Relaxed structures: Fr2LaAgBr6

One point defect at a time was put into Fr2LaAgBr6: Br vacancy; Br interstitial; La interstitial. The perfect cell has 40 atoms. Its lattice was held, and the atoms relaxed.

Fr2LaAgBr6 (Fm-3m), relaxed in r2SCAN+D3(BJ):
{"group": "Fm-3m", "cell": {"a": 11.469}, "sites": [["Ag", "4a", 0, 0, 0], ["Br", "24e", 0, 0, 0.2463], ["Fr", "8c", 0.25, 0.25, 0.25], ["La", "4b", 0, 0, 0.5]]}

A neutral Br vacancy in Fr2LaAgBr6 (Fm-3m), 40-atom cell, spin-polarized, relaxed in r2SCAN:
{"group": "P4mm", "cell": {"a": 11.549, "c": 11.549}, "sites": [["Ag", "1a", 0, 0, 0.0004], ["Ag", "1b", 0.5, 0.5, 0.8601], ["Ag", "2c", 0, 0.5, 0.5011], ["Br", "1a", 0, 0, 0.2467], ["Br", "1a", 0, 0, 0.7529], ["Br", "1b", 0.5, 0.5, 0.2727], ["Br", "2c", 0, 0.5, 0.2549], ["Br", "2c", 0, 0.5, 0.7481], ["Br", "4e", 0, 0.2467, 0.0043], ["Br", "4e", 0, 0.2534, 0.4992], ["Br", "4f", 0.2484, 0.5, 0.5249], ["Br", "4f", 0.2556, 0.5, 0.9887], ["Fr", "4d", 0.2433, 0.2433, 0.7561], ["Fr", "4d", 0.2549, 0.2549, 0.2488], ["La", "1a", 0, 0, 0.4977], ["La", "1b", 0.5, 0.5, 0.521], ["La", "2c", 0, 0.5, 0.9992]]}

A neutral Br vacancy in Fr2LaAgBr6 (Fm-3m), 40-atom cell, spin-polarized, relaxed in PBEsol:
{"group": "P4mm", "cell": {"a": 11.361, "c": 11.361}, "sites": [["Ag", "1a", 0, 0, 0.9988], ["Ag", "1b", 0.5, 0.5, 0.8705], ["Ag", "2c", 0, 0.5, 0.4994], ["Br", "1a", 0, 0, 0.2452], ["Br", "1a", 0, 0, 0.7537], ["Br", "1b", 0.5, 0.5, 0.2726], ["Br", "2c", 0, 0.5, 0.2552], ["Br", "2c", 0, 0.5, 0.7468], ["Br", "4e", 0, 0.2457, 0.0051], ["Br", "4e", 0, 0.2544, 0.4979], ["Br", "4f", 0.2472, 0.5, 0.5275], ["Br", "4f", 0.2575, 0.5, 0.9871], ["Fr", "4d", 0.2444, 0.2444, 0.7571], ["Fr", "4d", 0.2527, 0.2527, 0.2465], ["La", "1a", 0, 0, 0.4978], ["La", "1b", 0.5, 0.5, 0.5226], ["La", "2c", 0, 0.5, 0.9984]]}

A neutral Br vacancy in Fr2LaAgBr6 (Fm-3m), 40-atom cell, spin-polarized, relaxed in r2SCAN+D3(BJ):
{"group": "P4mm", "cell": {"a": 11.469, "c": 11.469}, "sites": [["Ag", "1a", 0, 0, 0.0003], ["Ag", "1b", 0.5, 0.5, 0.8589], ["Ag", "2c", 0, 0.5, 0.5009], ["Br", "1a", 0, 0, 0.246], ["Br", "1a", 0, 0, 0.7537], ["Br", "1b", 0.5, 0.5, 0.2716], ["Br", "2c", 0, 0.5, 0.2554], ["Br", "2c", 0, 0.5, 0.7477], ["Br", "4e", 0, 0.2461, 0.0046], ["Br", "4e", 0, 0.254, 0.4994], ["Br", "4f", 0.2477, 0.5, 0.5244], ["Br", "4f", 0.2572, 0.5, 0.9885], ["Fr", "4d", 0.2431, 0.2431, 0.7561], ["Fr", "4d", 0.2555, 0.2555, 0.2492], ["La", "1a", 0, 0, 0.4977], ["La", "1b", 0.5, 0.5, 0.5221], ["La", "2c", 0, 0.5, 0.9992]]}

A neutral Br interstitial in Fr2LaAgBr6 (Fm-3m), 40-atom cell, spin-polarized, relaxed in r2SCAN:
{"group": "Cmmm", "cell": {"a": 16.333, "b": 16.333, "c": 11.549}, "sites": [["Ag", "4g", 0.2389, 0, 0], ["Ag", "4j", 0, 0.2555, 0.5], ["Br", "2b", 0, 0.5, 0], ["Br", "8n", 0, 0.2654, 0.253], ["Br", "8o", 0.2456, 0, 0.2465], ["Br", "8p", 0.1125, 0.1263, 0], ["Br", "8p", 0.1601, 0.3569, 0], ["Br", "8q", 0.1186, 0.1284, 0.5], ["Br", "8q", 0.1314, 0.3725, 0.5], ["Fr", "4k", 0, 0, 0.2377], ["Fr", "4l", 0, 0.5, 0.3002], ["Fr", "8m", 0.25, 0.25, 0.2566], ["La", "4h", 0.2412, 0, 0.5], ["La", "4i", 0, 0.2724, 0]]}

A neutral Br interstitial in Fr2LaAgBr6 (Fm-3m), 40-atom cell, spin-polarized, relaxed in PBEsol (doubtful):
{"group": "Cmmm", "cell": {"a": 16.067, "b": 16.067, "c": 11.361}, "sites": [["Ag", "4g", 0.2356, 0, 0], ["Ag", "4j", 0, 0.2576, 0.5], ["Br", "2b", 0, 0.5, 0], ["Br", "8n", 0, 0.2679, 0.2535], ["Br", "8o", 0.2437, 0, 0.2451], ["Br", "8p", 0.109, 0.1272, 0], ["Br", "8p", 0.1661, 0.3556, 0], ["Br", "8q", 0.1173, 0.1295, 0.5], ["Br", "8q", 0.1318, 0.3723, 0.5], ["Fr", "4k", 0, 0, 0.2365], ["Fr", "4l", 0, 0.5, 0.3006], ["Fr", "8m", 0.25, 0.25, 0.2585], ["La", "4h", 0.2398, 0, 0.5], ["La", "4i", 0, 0.2817, 0]]}

A neutral Br interstitial in Fr2LaAgBr6 (Fm-3m), 40-atom cell, spin-polarized, relaxed in r2SCAN+D3(BJ):
{"group": "Cmmm", "cell": {"a": 16.22, "b": 16.22, "c": 11.469}, "sites": [["Ag", "4g", 0.2372, 0, 0], ["Ag", "4j", 0, 0.2569, 0.5], ["Br", "2b", 0, 0.5, 0], ["Br", "8n", 0, 0.2662, 0.2531], ["Br", "8o", 0.2452, 0, 0.2459], ["Br", "8p", 0.1101, 0.1262, 0], ["Br", "8p", 0.1643, 0.3552, 0], ["Br", "8q", 0.1177, 0.129, 0.5], ["Br", "8q", 0.1318, 0.3721, 0.5], ["Fr", "4k", 0, 0, 0.238], ["Fr", "4l", 0, 0.5, 0.3007], ["Fr", "8m", 0.25, 0.25, 0.2581], ["La", "4h", 0.2404, 0, 0.5], ["La", "4i", 0, 0.2786, 0]]}

A neutral La interstitial in Fr2LaAgBr6 (Fm-3m), 40-atom cell, spin-polarized, relaxed in r2SCAN:
{"group": "Cmmm", "cell": {"a": 16.333, "b": 16.333, "c": 11.549}, "sites": [["Ag", "4g", 0.2198, 0, 0], ["Ag", "4j", 0, 0.2574, 0.5], ["Br", "8n", 0, 0.2646, 0.2558], ["Br", "8o", 0.2444, 0, 0.248], ["Br", "8p", 0.1195, 0.1353, 0], ["Br", "8p", 0.1472, 0.3816, 0], ["Br", "8q", 0.1173, 0.129, 0.5], ["Br", "8q", 0.135, 0.3712, 0.5], ["Fr", "4k", 0, 0, 0.2358], ["Fr", "4l", 0, 0.5, 0.3199], ["Fr", "8m", 0.25, 0.25, 0.2489], ["La", "2b", 0, 0.5, 0], ["La", "4h", 0.2376, 0, 0.5], ["La", "4i", 0, 0.2749, 0]]}

A neutral La interstitial in Fr2LaAgBr6 (Fm-3m), 40-atom cell, spin-polarized, relaxed in PBEsol (doubtful):
{"group": "Cmmm", "cell": {"a": 16.067, "b": 16.067, "c": 11.361}, "sites": [["Ag", "4g", 0.2179, 0, 0], ["Ag", "4j", 0, 0.2595, 0.5], ["Br", "8n", 0, 0.2663, 0.2569], ["Br", "8o", 0.2431, 0, 0.2465], ["Br", "8p", 0.1202, 0.1358, 0], ["Br", "8p", 0.1467, 0.3836, 0], ["Br", "8q", 0.1161, 0.1302, 0.5], ["Br", "8q", 0.1356, 0.3707, 0.5], ["Fr", "4k", 0, 0, 0.2346], ["Fr", "4l", 0, 0.5, 0.321], ["Fr", "8m", 0.25, 0.25, 0.249], ["La", "2b", 0, 0.5, 0], ["La", "4h", 0.2365, 0, 0.5], ["La", "4i", 0, 0.275, 0]]}

A neutral La interstitial in Fr2LaAgBr6 (Fm-3m), 40-atom cell, spin-polarized, relaxed in r2SCAN+D3(BJ):
{"group": "Cmmm", "cell": {"a": 16.22, "b": 16.22, "c": 11.469}, "sites": [["Ag", "4g", 0.2198, 0, 0], ["Ag", "4j", 0, 0.2575, 0.5], ["Br", "8n", 0, 0.2644, 0.2563], ["Br", "8o", 0.2453, 0, 0.2473], ["Br", "8p", 0.1194, 0.135, 0], ["Br", "8p", 0.148, 0.381, 0], ["Br", "8q", 0.1169, 0.1292, 0.5], ["Br", "8q", 0.135, 0.3705, 0.5], ["Fr", "4k", 0, 0, 0.2354], ["Fr", "4l", 0, 0.5, 0.3193], ["Fr", "8m", 0.25, 0.25, 0.2487], ["La", "2b", 0, 0.5, 0], ["La", "4h", 0.2377, 0, 0.5], ["La", "4i", 0, 0.275, 0]]}
